Relaxed structures: Ti5Pt3

One point defect at a time was put into Ti5Pt3: Ti vacancy (6-fold site); Pt vacancy (14-fold site). The perfect cell has 32 atoms. Its lattice was held, and the atoms relaxed.

A neutral Ti vacancy (6-fold site) in Ti5Pt3 (P-4m2), 32-atom cell, relaxed in r2SCAN (doubtful: the result may have an error that comes from the set-up or the analysis):
{"group": "I-4m2", "cell": {"a": 9.921, "c": 10.128}, "sites": [["Pt", "2c", 0, 0.5, 0.25], ["Pt", "2d", 0, 0.5, 0.75], ["Pt", "4e", 0, 0, 0.2475], ["Pt", "8i", 0, 0.252, 0.39], ["Pt", "8i", 0, 0.2552, 0.8865], ["Ti", "2b", 0, 0, 0.5], ["Ti", "4f", 0, 0.5, 0.0011], ["Ti", "16j", 0.1241, 0.2407, 0.1304], ["Ti", "16j", 0.1279, 0.2485, 0.6312]]}

A neutral Ti vacancy (6-fold site) in Ti5Pt3 (P-4m2), 32-atom cell, relaxed in PBEsol (doubtful: the result may have an error that comes from the set-up or the analysis):
{"group": "I-4m2", "cell": {"a": 9.841, "c": 10.075}, "sites": [["Pt", "2c", 0, 0.5, 0.25], ["Pt", "2d", 0, 0.5, 0.75], ["Pt", "4e", 0, 0, 0.2461], ["Pt", "8i", 0, 0.2517, 0.388], ["Pt", "8i", 0, 0.2546, 0.8852], ["Ti", "2b", 0, 0, 0.5], ["Ti", "4f", 0, 0.5, 0.001], ["Ti", "16j", 0.1243, 0.2412, 0.1295], ["Ti", "16j", 0.1275, 0.2485, 0.6304]]}

A neutral Pt vacancy (14-fold site) in Ti5Pt3 (P-4m2), 32-atom cell, relaxed in r2SCAN:
{"group": "I-4m2", "cell": {"a": 9.921, "c": 10.128}, "sites": [["Pt", "2a", 0, 0, 0], ["Pt", "4f", 0, 0.5, 0.501], ["Pt", "8i", 0, 0.2475, 0.6371], ["Pt", "8i", 0, 0.2495, 0.1409], ["Ti", "2c", 0, 0.5, 0.25], ["Ti", "2d", 0, 0.5, 0.75], ["Ti", "4e", 0, 0, 0.264], ["Ti", "16j", 0.1262, 0.2484, 0.8817], ["Ti", "16j", 0.1279, 0.2523, 0.3824]]}

A neutral Pt vacancy (14-fold site) in Ti5Pt3 (P-4m2), 32-atom cell, relaxed in PBEsol:
{"group": "I-4m2", "cell": {"a": 9.841, "c": 10.075}, "sites": [["Pt", "2a", 0, 0, 0], ["Pt", "4f", 0, 0.5, 0.501], ["Pt", "8i", 0, 0.2479, 0.6359], ["Pt", "8i", 0, 0.2496, 0.1391], ["Ti", "2c", 0, 0.5, 0.25], ["Ti", "2d", 0, 0.5, 0.75], ["Ti", "4e", 0, 0, 0.2645], ["Ti", "16j", 0.1262, 0.2483, 0.8809], ["Ti", "16j", 0.1274, 0.2521, 0.3817]]}
